Relaxed structures from a DFT study of the reaction N-H* + N-SiH3* → (N)2SiH2* + H2 (later ligand exchange; following N-H* + SiH3(NiPr2) → N-SiH3* + HNiPr2; the grafted Si is bonded to one NH of the surface) on β-Si3N4(0001) with 6.0 NH2 and 6.0 NH per nm²

They can include metastable forms and reference structures, such as a clean host or a free molecule. Learned potentials proposed many of the starting structures, and made any amorphous part.

A slab (H47N69Si46), relaxed in r2SCAN+rVV10 with the first 60 atoms held:
162
Lattice="13.1581 0 0 -6.5791 11.3953 0 0 0 22.5" pbc="T T F"
H 10.907 0.976 6
H 6.859 1.361 6
H 1.971 1.461 6
H 4.328 4.775 6
H 0.28 5.159 6
H 8.55 5.26 6
H -2.251 8.573 6
H 6.859 8.958 6
H 1.971 9.058 6
H 4.546 1.866 6.36
H -0.657 2.727 6.36
H 9.269 3.005 6.359
H -2.033 5.664 6.36
H 5.922 6.525 6.36
H 2.689 6.803 6.359
H 4.546 9.463 6.36
H -0.657 10.323 6.36
H -3.89 10.602 6.359
N 8.772 0 7.197
Si 10.487 0.212 7.197
Si 7.731 1.379 7.197
Si 1.52 2.207 7.197
N -0.203 2.392 7.197
N 4.609 2.426 7.197
N 8.752 2.779 7.197
N 2.193 3.798 7.197
Si 3.908 4.011 7.197
Si 1.152 5.177 7.197
Si 8.099 6.006 7.197
N -1.97 6.225 7.197
N 6.376 6.191 7.197
N 2.173 6.577 7.197
N -4.386 7.597 7.197
Si -2.672 7.809 7.197
Si 7.731 8.975 7.197
Si 1.52 9.804 7.197
N -0.203 9.989 7.197
N 4.609 10.023 7.197
N -4.406 10.375 7.197
N 4.386 0 8.649
N 10.985 1.02 8.649
N 1.97 1.372 8.649
N 6.783 1.406 8.649
Si 5.059 1.591 8.649
Si -1.152 2.42 8.649
Si 9.251 3.586 8.649
N -2.193 3.799 8.649
N 4.406 4.818 8.649
N 0.203 5.205 8.649
N 8.549 5.171 8.649
Si -1.52 5.389 8.649
Si 5.427 6.218 8.649
Si 2.672 7.384 8.649
N 4.386 7.597 8.649
N -2.173 8.617 8.649
N 1.97 8.969 8.649
N 6.782 9.003 8.649
Si 5.059 9.188 8.649
Si -1.152 10.017 8.649
Si -3.908 11.183 8.649
Si 10.492 0.201 10.102
Si 7.738 1.39 10.103
Si 1.506 2.208 10.102
N -0.219 2.392 10.094
N 4.619 2.414 10.095
N 8.76 2.792 10.094
N 2.193 3.799 10.131
Si 3.914 3.998 10.102
Si 1.159 5.189 10.102
Si 8.086 6.006 10.102
N -1.962 6.212 10.094
N 6.36 6.191 10.094
N 2.182 6.591 10.095
N -4.386 7.597 10.13
Si -2.665 7.797 10.102
Si 7.739 8.987 10.101
Si 1.505 9.803 10.102
N -0.219 9.988 10.094
N 4.617 10.01 10.095
N -4.399 10.389 10.094
N 2.193 11.394 10.134
N 4.384 0.002 11.646
N 10.989 1.003 11.556
N 1.952 1.377 11.556
N 6.797 1.418 11.558
Si 5.078 1.587 11.557
Si -1.164 2.409 11.556
Si 9.245 3.601 11.557
N -2.194 3.799 11.648
N 4.411 4.802 11.556
N 0.216 5.222 11.557
N 8.531 5.175 11.556
Si -1.505 5.386 11.556
Si 5.418 6.206 11.556
Si 2.67 7.4 11.555
N -2.169 8.601 11.556
N 1.949 8.97 11.559
N 6.796 9.016 11.556
Si 5.077 9.185 11.554
Si -1.166 10.007 11.553
Si -3.913 11.2 11.556
N 4.388 7.598 11.651
N -0.155 2.424 12.935
N 4.566 2.453 12.938
N 8.752 2.724 12.938
N 6.423 6.219 12.938
N -2.018 6.252 12.937
N 2.189 6.514 12.941
N -0.16 10.026 12.931
N 4.565 10.056 12.934
N -4.407 10.324 12.938
Si 10.478 0.235 13.024
Si 7.72 1.364 13.028
Si 1.539 2.208 13.02
Si 3.9 4.022 13.018
Si 1.144 5.157 13.019
Si 8.118 6.007 13.02
Si -2.681 7.826 13.02
Si 7.723 8.961 13.02
Si 1.53 9.812 13.018
N 2.195 3.798 13.182
N -4.387 7.598 13.184
N 2.195 11.393 13.199
H 4.16 1.82 13.626
H 9.505 2.684 13.624
H -0.497 3.097 13.62
H -2.432 5.619 13.621
H 2.974 6.415 13.587
H 6.082 6.895 13.62
H 4.216 9.417 13.642
H -3.652 10.283 13.622
H -0.506 10.692 13.62
H 1.822 7.937 14.336
N 10.92 1.147 14.42
N 6.722 1.291 14.431
N 2.098 1.379 14.428
N 4.334 4.935 14.422
N 0.144 5.096 14.425
N 8.679 5.176 14.427
N -2.238 8.727 14.426
N 1.985 8.937 14.434
N 6.722 8.893 14.43
H 11.9 1.354 14.548
H 1.783 0.43 14.569
H 6.066 2.038 14.597
H 8.367 4.226 14.569
H 5.314 5.137 14.56
H -0.522 5.844 14.554
H -1.258 8.923 14.568
H 6.091 9.663 14.598
H 10.496 0.828 15.28
H 7.187 0.994 15.277
H 2.042 1.917 15.281
H 3.897 4.622 15.277
H 0.64 4.894 15.283
H 8.633 5.713 15.281
H -2.678 8.415 15.281
H 7.216 8.639 15.275
Si 2.357 9.521 15.994
H 3.755 10.03 16.112
H 1.48 10.645 16.43
H 2.205 8.411 16.97

A slab (H47N69Si46), relaxed in r2SCAN+rVV10 with the first 60 atoms held:
162
Lattice="13.1581 0 0 -6.5791 11.3953 0 0 0 22.5" pbc="T T F"
H 10.907 0.976 6
H 6.859 1.361 6
H 1.971 1.461 6
H 4.328 4.775 6
H 0.28 5.159 6
H 8.55 5.26 6
H -2.251 8.573 6
H 6.859 8.958 6
H 1.971 9.058 6
H 4.546 1.866 6.36
H -0.657 2.727 6.36
H 9.269 3.005 6.359
H -2.033 5.664 6.36
H 5.922 6.525 6.36
H 2.689 6.803 6.359
H 4.546 9.463 6.36
H -0.657 10.323 6.36
H -3.89 10.602 6.359
N 8.772 0 7.197
Si 10.487 0.212 7.197
Si 7.731 1.379 7.197
Si 1.52 2.207 7.197
N -0.203 2.392 7.197
N 4.609 2.426 7.197
N 8.752 2.779 7.197
N 2.193 3.798 7.197
Si 3.908 4.011 7.197
Si 1.152 5.177 7.197
Si 8.099 6.006 7.197
N -1.97 6.225 7.197
N 6.376 6.191 7.197
N 2.173 6.577 7.197
N -4.386 7.597 7.197
Si -2.672 7.809 7.197
Si 7.731 8.975 7.197
Si 1.52 9.804 7.197
N -0.203 9.989 7.197
N 4.609 10.023 7.197
N -4.406 10.375 7.197
N 4.386 0 8.649
N 10.985 1.02 8.649
N 1.97 1.372 8.649
N 6.783 1.406 8.649
Si 5.059 1.591 8.649
Si -1.152 2.42 8.649
Si 9.251 3.586 8.649
N -2.193 3.799 8.649
N 4.406 4.818 8.649
N 0.203 5.205 8.649
N 8.549 5.171 8.649
Si -1.52 5.389 8.649
Si 5.427 6.218 8.649
Si 2.672 7.384 8.649
N 4.386 7.597 8.649
N -2.173 8.617 8.649
N 1.97 8.969 8.649
N 6.782 9.003 8.649
Si 5.059 9.188 8.649
Si -1.152 10.017 8.649
Si -3.908 11.183 8.649
Si 10.492 0.201 10.102
Si 7.738 1.39 10.103
Si 1.506 2.208 10.102
N -0.219 2.392 10.094
N 4.619 2.414 10.095
N 8.76 2.792 10.094
N 2.193 3.799 10.132
Si 3.915 3.998 10.102
Si 1.159 5.189 10.102
Si 8.086 6.006 10.102
N -1.962 6.212 10.094
N 6.361 6.191 10.094
N 2.182 6.591 10.095
N -4.386 7.597 10.13
Si -2.665 7.797 10.102
Si 7.739 8.987 10.102
Si 1.505 9.804 10.102
N -0.219 9.988 10.094
N 4.617 10.01 10.095
N -4.399 10.389 10.094
N 2.193 11.394 10.135
N 4.384 0.002 11.646
N 10.989 1.003 11.556
N 1.952 1.377 11.556
N 6.797 1.418 11.558
Si 5.078 1.587 11.557
Si -1.164 2.409 11.556
Si 9.246 3.601 11.557
N -2.193 3.799 11.648
N 4.411 4.802 11.556
N 0.216 5.222 11.557
N 8.531 5.175 11.556
Si -1.505 5.386 11.556
Si 5.418 6.206 11.556
Si 2.67 7.399 11.555
N -2.169 8.6 11.556
N 1.949 8.97 11.558
N 6.796 9.016 11.556
Si 5.077 9.185 11.554
Si -1.167 10.007 11.553
Si -3.913 11.199 11.555
N 4.388 7.598 11.651
N -0.155 2.425 12.934
N 4.565 2.453 12.938
N 8.753 2.723 12.937
N 6.423 6.219 12.938
N -2.018 6.252 12.937
N 2.189 6.514 12.941
N -0.16 10.026 12.931
N 4.563 10.055 12.934
N -4.406 10.323 12.938
Si 10.478 0.235 13.024
Si 7.72 1.364 13.028
Si 1.539 2.208 13.019
Si 3.9 4.022 13.018
Si 1.144 5.157 13.019
Si 8.118 6.007 13.021
Si -2.681 7.826 13.021
Si 7.723 8.961 13.02
Si 1.53 9.811 13.017
N 2.195 3.798 13.182
N -4.386 7.598 13.185
N 2.194 11.393 13.2
H 4.157 1.82 13.625
H 9.506 2.683 13.623
H -0.496 3.1 13.618
H -2.431 5.62 13.621
H 2.973 6.417 13.588
H 6.082 6.895 13.62
H 4.212 9.417 13.642
H -3.65 10.28 13.621
H -0.505 10.695 13.619
H 1.822 7.937 14.339
N 10.922 1.147 14.42
N 6.721 1.293 14.43
N 2.098 1.377 14.427
N 4.335 4.934 14.422
N 0.145 5.096 14.426
N 8.678 5.176 14.427
N -2.239 8.728 14.426
N 1.987 8.937 14.433
N 6.722 8.894 14.43
H 11.902 1.357 14.542
H 1.787 0.426 14.562
H 6.062 2.039 14.59
H 8.368 4.225 14.567
H 5.316 5.136 14.559
H -0.521 5.844 14.557
H -1.258 8.927 14.567
H 6.089 9.664 14.593
H 10.505 0.822 15.281
H 7.184 1.001 15.278
H 2.036 1.912 15.282
H 3.9 4.619 15.278
H 0.641 4.892 15.282
H 8.632 5.711 15.282
H -2.678 8.417 15.281
H 7.216 8.647 15.276
Si 2.319 9.53 15.999
H 3.703 10.072 16.137
H 1.41 10.633 16.422
H 2.179 8.417 16.974

A slab (H45N69Si46), relaxed in r2SCAN+rVV10 with the first 60 atoms held:
160
Lattice="13.1581 0 0 -6.5791 11.3953 0 0 0 22.5" pbc="T T F"
H 10.907 0.976 6
H 6.859 1.361 6
H 1.971 1.461 6
H 4.328 4.775 6
H 0.28 5.159 6
H 8.55 5.26 6
H -2.251 8.573 6
H 6.859 8.958 6
H 1.971 9.058 6
H 4.546 1.866 6.36
H -0.657 2.727 6.36
H 9.269 3.005 6.359
H -2.033 5.664 6.36
H 5.922 6.525 6.36
H 2.689 6.803 6.359
H 4.546 9.463 6.36
H -0.657 10.323 6.36
H -3.89 10.602 6.359
N 8.772 0 7.197
Si 10.487 0.212 7.197
Si 7.731 1.379 7.197
Si 1.52 2.207 7.197
N -0.203 2.392 7.197
N 4.609 2.426 7.197
N 8.752 2.779 7.197
N 2.193 3.798 7.197
Si 3.908 4.011 7.197
Si 1.152 5.177 7.197
Si 8.099 6.006 7.197
N -1.97 6.225 7.197
N 6.376 6.191 7.197
N 2.173 6.577 7.197
N -4.386 7.597 7.197
Si -2.672 7.809 7.197
Si 7.731 8.975 7.197
Si 1.52 9.804 7.197
N -0.203 9.989 7.197
N 4.609 10.023 7.197
N -4.406 10.375 7.197
N 4.386 0 8.649
N 10.985 1.02 8.649
N 1.97 1.372 8.649
N 6.783 1.406 8.649
Si 5.059 1.591 8.649
Si -1.152 2.42 8.649
Si 9.251 3.586 8.649
N -2.193 3.799 8.649
N 4.406 4.818 8.649
N 0.203 5.205 8.649
N 8.549 5.171 8.649
Si -1.52 5.389 8.649
Si 5.427 6.218 8.649
Si 2.672 7.384 8.649
N 4.386 7.597 8.649
N -2.173 8.617 8.649
N 1.97 8.969 8.649
N 6.782 9.003 8.649
Si 5.059 9.188 8.649
Si -1.152 10.017 8.649
Si -3.908 11.183 8.649
N 8.777 0.003 10.115
Si 10.497 0.195 10.099
Si 7.743 1.391 10.097
Si 1.51 2.207 10.101
N -0.215 2.392 10.092
N 4.618 2.411 10.094
N 8.763 2.794 10.095
N 2.196 3.797 10.13
Si 3.916 3.997 10.102
Si 1.159 5.184 10.099
Si 8.085 6.01 10.102
N -1.967 6.21 10.094
N 6.36 6.194 10.096
N 2.18 6.584 10.087
N 8.767 7.604 10.139
Si -2.667 7.799 10.104
Si 7.729 8.994 10.112
Si 1.508 9.809 10.09
N -0.216 9.989 10.094
N 4.617 10.002 10.115
N -4.396 10.389 10.094
N 6.803 1.422 11.548
Si 2.657 7.397 11.544
N 1.955 8.974 11.527
Si -3.889 11.202 11.546
N 11.016 0.985 11.552
N 1.965 1.374 11.551
Si 5.087 1.584 11.553
Si -1.155 2.406 11.554
Si 9.246 3.605 11.557
N 10.966 3.792 11.647
N 4.417 4.795 11.557
N 0.214 5.209 11.551
N 8.53 5.179 11.556
Si -1.505 5.38 11.553
Si 5.413 6.204 11.555
N 4.379 7.591 11.646
N -2.159 8.595 11.56
N 6.788 9.039 11.584
Si 5.06 9.183 11.598
Si -1.145 9.994 11.565
N -2.171 11.39 11.648
N -0.146 2.418 12.933
N 4.577 2.446 12.935
N 8.748 2.74 12.942
N -2.015 6.244 12.937
N 6.423 6.229 12.936
N 2.176 6.505 12.92
N -4.369 10.33 12.926
Si 10.49 0.226 13.011
Si 7.732 1.368 13.009
Si 1.549 2.201 13.017
Si 3.905 4.013 13.019
Si 1.146 5.148 13.011
Si 8.117 6.012 13.02
Si -2.673 7.818 13.023
Si 7.757 8.979 13.026
Si 1.562 9.815 12.998
N -0.137 9.982 12.958
N 4.513 9.99 13.034
N 8.788 0.015 13.114
N 2.2 3.79 13.18
N -4.381 7.597 13.179
H 4.178 1.813 13.627
H 9.508 2.683 13.62
H -0.479 3.103 13.612
H -2.427 5.611 13.622
H 2.933 6.454 13.6
H 6.042 6.848 13.647
H -3.614 10.286 13.61
H -0.468 10.67 13.635
N 10.918 1.152 14.403
N 6.745 1.256 14.42
N 2.109 1.371 14.425
N 4.346 4.898 14.433
N 0.146 5.078 14.42
N 8.671 5.183 14.43
N -2.24 8.716 14.434
N 2.217 9.022 14.374
Si 3.952 9.092 14.436
H 11.896 1.377 14.522
H 1.851 8.087 14.507
N 6.839 9.011 14.489
H 1.824 0.412 14.557
H 6.092 2 14.613
H 8.369 4.229 14.565
H 5.326 5.082 14.592
H -0.517 5.828 14.556
H 4.425 7.7 14.562
H -1.263 8.92 14.585
H 6.421 9.893 14.751
H 10.515 0.811 15.265
H 7.226 0.946 15.252
H 2.041 1.902 15.283
H 3.884 4.603 15.281
H 0.645 4.869 15.274
H 8.627 5.715 15.287
H -2.691 8.41 15.284
H 7.312 8.607 15.284
H 4.375 9.849 15.645

A slab (H45N69Si46), relaxed in r2SCAN+rVV10 with the first 60 atoms held:
160
Lattice="13.1581 0 0 -6.5791 11.3953 0 0 0 22.5" pbc="T T F"
H 10.907 0.976 6
H 6.859 1.361 6
H 1.971 1.461 6
H 4.328 4.775 6
H 0.28 5.159 6
H 8.55 5.26 6
H -2.251 8.573 6
H 6.859 8.958 6
H 1.971 9.058 6
H 4.546 1.866 6.36
H -0.657 2.727 6.36
H 9.268 3.005 6.359
H -2.033 5.664 6.36
H 5.922 6.525 6.36
H 2.69 6.803 6.359
H 4.546 9.463 6.36
H -0.657 10.323 6.36
H -3.89 10.602 6.359
N 8.772 0 7.197
Si 10.487 0.212 7.197
Si 7.731 1.378 7.197
Si 1.52 2.207 7.197
N -0.203 2.392 7.197
N 4.609 2.426 7.197
N 8.752 2.779 7.197
N 2.193 3.798 7.197
Si 3.908 4.011 7.197
Si 1.152 5.177 7.197
Si 8.099 6.006 7.197
N -1.97 6.225 7.197
N 6.376 6.19 7.197
N 2.173 6.577 7.197
N -4.386 7.597 7.197
Si -2.672 7.809 7.197
Si 7.731 8.975 7.197
Si 1.52 9.804 7.197
N -0.203 9.989 7.197
N 4.609 10.023 7.197
N -4.406 10.375 7.197
N 4.386 0 8.649
N 10.985 1.02 8.649
N 1.97 1.372 8.649
N 6.782 1.406 8.649
Si 5.059 1.591 8.649
Si -1.152 2.42 8.649
Si 9.251 3.586 8.649
N -2.193 3.798 8.649
N 4.406 4.818 8.649
N 0.203 5.205 8.649
N 8.549 5.171 8.649
Si -1.52 5.39 8.649
Si 5.427 6.218 8.649
Si 2.672 7.384 8.649
N 4.386 7.597 8.649
N -2.173 8.617 8.649
N 1.97 8.969 8.649
N 6.782 9.003 8.649
Si 5.059 9.188 8.649
Si -1.152 10.017 8.649
Si -3.908 11.183 8.649
N 8.777 0.003 10.115
Si 10.497 0.195 10.099
Si 7.743 1.391 10.097
Si 1.509 2.207 10.101
N -0.215 2.392 10.092
N 4.618 2.411 10.095
N 8.763 2.794 10.095
N 2.196 3.797 10.129
Si 3.916 3.997 10.102
Si 1.159 5.184 10.099
Si 8.085 6.01 10.102
N -1.967 6.211 10.095
N 6.36 6.194 10.096
N 2.18 6.584 10.088
N 8.767 7.604 10.138
Si -2.667 7.8 10.105
Si 7.729 8.994 10.113
Si 1.508 9.809 10.09
N -0.217 9.989 10.094
N 4.616 10.002 10.116
N -4.396 10.389 10.095
N 6.802 1.421 11.549
Si 2.657 7.397 11.544
N 1.955 8.974 11.527
Si -3.889 11.202 11.546
N 11.015 0.986 11.552
N 1.965 1.375 11.551
Si 5.087 1.585 11.553
Si -1.155 2.406 11.555
Si 9.245 3.605 11.557
N 10.966 3.792 11.648
N 4.416 4.795 11.557
N 0.214 5.209 11.551
N 8.531 5.179 11.557
Si -1.505 5.381 11.554
Si 5.413 6.204 11.556
N 4.379 7.591 11.647
N -2.16 8.595 11.56
N 6.788 9.039 11.585
Si 5.06 9.184 11.598
Si -1.145 9.994 11.566
N -2.171 11.39 11.649
N -0.146 2.416 12.934
N 4.578 2.446 12.936
N 8.746 2.741 12.942
N -2.014 6.245 12.938
N 6.423 6.228 12.936
N 2.175 6.505 12.921
N -4.371 10.331 12.927
Si 10.489 0.226 13.011
Si 7.731 1.368 13.009
Si 1.549 2.2 13.018
Si 3.905 4.013 13.019
Si 1.145 5.147 13.012
Si 8.117 6.012 13.02
Si -2.673 7.819 13.024
Si 7.757 8.979 13.026
Si 1.562 9.815 12.998
N -0.137 9.981 12.958
N 4.513 9.99 13.034
N 8.787 0.015 13.115
N 2.2 3.79 13.18
N -4.381 7.597 13.179
H 4.181 1.814 13.629
H 9.505 2.686 13.622
H -0.481 3.098 13.614
H -2.424 5.612 13.623
H 2.933 6.454 13.601
H 6.04 6.844 13.649
H -3.617 10.289 13.611
H -0.47 10.667 13.637
N 10.916 1.151 14.405
N 6.746 1.256 14.421
N 2.11 1.374 14.427
N 4.345 4.898 14.434
N 0.147 5.077 14.421
N 8.671 5.185 14.431
N -2.241 8.716 14.435
N 2.217 9.022 14.374
Si 3.952 9.092 14.436
H 11.894 1.372 14.529
H 1.852 8.085 14.505
N 6.84 9.011 14.49
H 1.824 0.416 14.565
H 6.096 2.001 14.619
H 8.367 4.232 14.573
H 5.324 5.079 14.598
H -0.513 5.829 14.56
H 4.426 7.701 14.562
H -1.265 8.917 14.592
H 6.423 9.891 14.758
H 10.507 0.813 15.264
H 7.227 0.94 15.252
H 2.05 1.908 15.282
H 3.876 4.608 15.28
H 0.646 4.865 15.274
H 8.638 5.721 15.286
H -2.7 8.416 15.283
H 7.306 8.595 15.284
H 4.374 9.848 15.646

A slab (H45N69Si46), relaxed in r2SCAN+rVV10 with the first 60 atoms held:
160
Lattice="13.1581 0 0 -6.5791 11.3953 0 0 0 22.5" pbc="T T F"
H 10.907 0.976 6
H 6.859 1.361 6
H 1.971 1.461 6
H 4.328 4.775 6
H 0.28 5.159 6
H 8.55 5.26 6
H -2.251 8.573 6
H 6.859 8.958 6
H 1.971 9.058 6
H 4.546 1.866 6.36
H -0.657 2.727 6.36
H 9.269 3.005 6.359
H -2.033 5.664 6.36
H 5.922 6.525 6.36
H 2.689 6.803 6.359
H 4.546 9.463 6.36
H -0.657 10.323 6.36
H -3.89 10.602 6.359
N 8.772 0 7.197
Si 10.487 0.212 7.197
Si 7.731 1.379 7.197
Si 1.52 2.207 7.197
N -0.203 2.392 7.197
N 4.609 2.426 7.197
N 8.752 2.779 7.197
N 2.193 3.798 7.197
Si 3.908 4.011 7.197
Si 1.152 5.177 7.197
Si 8.099 6.006 7.197
N -1.97 6.225 7.197
N 6.376 6.191 7.197
N 2.173 6.577 7.197
N -4.386 7.597 7.197
Si -2.672 7.809 7.197
Si 7.731 8.975 7.197
Si 1.52 9.804 7.197
N -0.203 9.989 7.197
N 4.609 10.023 7.197
N -4.406 10.375 7.197
N 4.386 0 8.649
N 10.985 1.02 8.649
N 1.97 1.372 8.649
N 6.783 1.406 8.649
Si 5.059 1.591 8.649
Si -1.152 2.42 8.649
Si 9.251 3.586 8.649
N -2.193 3.799 8.649
N 4.406 4.818 8.649
N 0.203 5.205 8.649
N 8.549 5.171 8.649
Si -1.52 5.389 8.649
Si 5.427 6.218 8.649
Si 2.672 7.384 8.649
N 4.386 7.597 8.649
N -2.173 8.617 8.649
N 1.97 8.969 8.649
N 6.782 9.003 8.649
Si 5.059 9.188 8.649
Si -1.152 10.017 8.649
Si -3.908 11.183 8.649
N 8.777 0.003 10.115
Si 10.497 0.195 10.099
Si 7.743 1.391 10.097
Si 1.51 2.207 10.101
N -0.215 2.392 10.092
N 4.618 2.411 10.094
N 8.763 2.794 10.095
N 2.196 3.797 10.129
Si 3.916 3.997 10.102
Si 1.159 5.184 10.099
Si 8.085 6.01 10.102
N -1.967 6.21 10.094
N 6.36 6.194 10.096
N 2.18 6.584 10.087
N -4.391 7.604 10.138
Si -2.666 7.8 10.104
Si 7.729 8.994 10.112
Si 1.508 9.809 10.09
N -0.216 9.989 10.094
N 4.617 10.002 10.115
N -4.396 10.389 10.094
N 6.803 1.421 11.548
Si 2.657 7.397 11.544
N 1.956 8.974 11.527
Si -3.889 11.202 11.546
N 11.015 0.986 11.552
N 1.965 1.374 11.551
Si 5.087 1.584 11.553
Si -1.155 2.406 11.554
Si 9.245 3.605 11.557
N 10.966 3.792 11.647
N 4.416 4.795 11.557
N 0.214 5.209 11.55
N 8.53 5.179 11.556
Si -1.505 5.381 11.553
Si 5.413 6.204 11.555
N 4.379 7.591 11.647
N -2.159 8.595 11.56
N 6.789 9.039 11.585
Si 5.061 9.184 11.598
Si -1.145 9.994 11.566
N -2.171 11.39 11.648
N -0.146 2.417 12.933
N 4.577 2.446 12.935
N 8.747 2.741 12.942
N -2.014 6.244 12.938
N 6.423 6.228 12.936
N 2.175 6.505 12.92
N -4.37 10.33 12.927
Si 10.489 0.226 13.011
Si 7.731 1.368 13.009
Si 1.549 2.201 13.017
Si 3.905 4.013 13.019
Si 1.145 5.147 13.011
Si 8.117 6.011 13.02
Si -2.673 7.818 13.023
Si 7.757 8.979 13.026
Si 1.562 9.815 12.998
N -0.137 9.981 12.958
N 4.513 9.99 13.033
N 8.788 0.015 13.114
N 2.2 3.79 13.18
N -4.381 7.597 13.179
H 4.18 1.813 13.628
H 9.506 2.686 13.621
H -0.481 3.099 13.614
H -2.424 5.611 13.623
H 2.933 6.454 13.601
H 6.04 6.844 13.648
H -3.615 10.288 13.61
H -0.469 10.667 13.636
N 10.916 1.152 14.404
N 6.746 1.256 14.42
N 2.109 1.372 14.426
N 4.346 4.898 14.434
N 0.147 5.077 14.421
N 8.671 5.184 14.431
N -2.241 8.716 14.434
N 2.218 9.023 14.374
Si 3.954 9.092 14.435
H 11.894 1.373 14.528
H 1.852 8.087 14.508
N 6.84 9.011 14.49
H 1.824 0.414 14.559
H 6.095 2 14.617
H 8.368 4.231 14.572
H 5.325 5.078 14.595
H -0.513 5.829 14.559
H 4.426 7.701 14.562
H -1.264 8.917 14.592
H 6.425 9.892 14.759
H 10.507 0.813 15.264
H 7.227 0.942 15.252
H 2.043 1.904 15.282
H 3.88 4.603 15.28
H 0.646 4.867 15.274
H 8.639 5.72 15.286
H -2.7 8.418 15.283
H 7.305 8.593 15.283
H 4.376 9.849 15.646
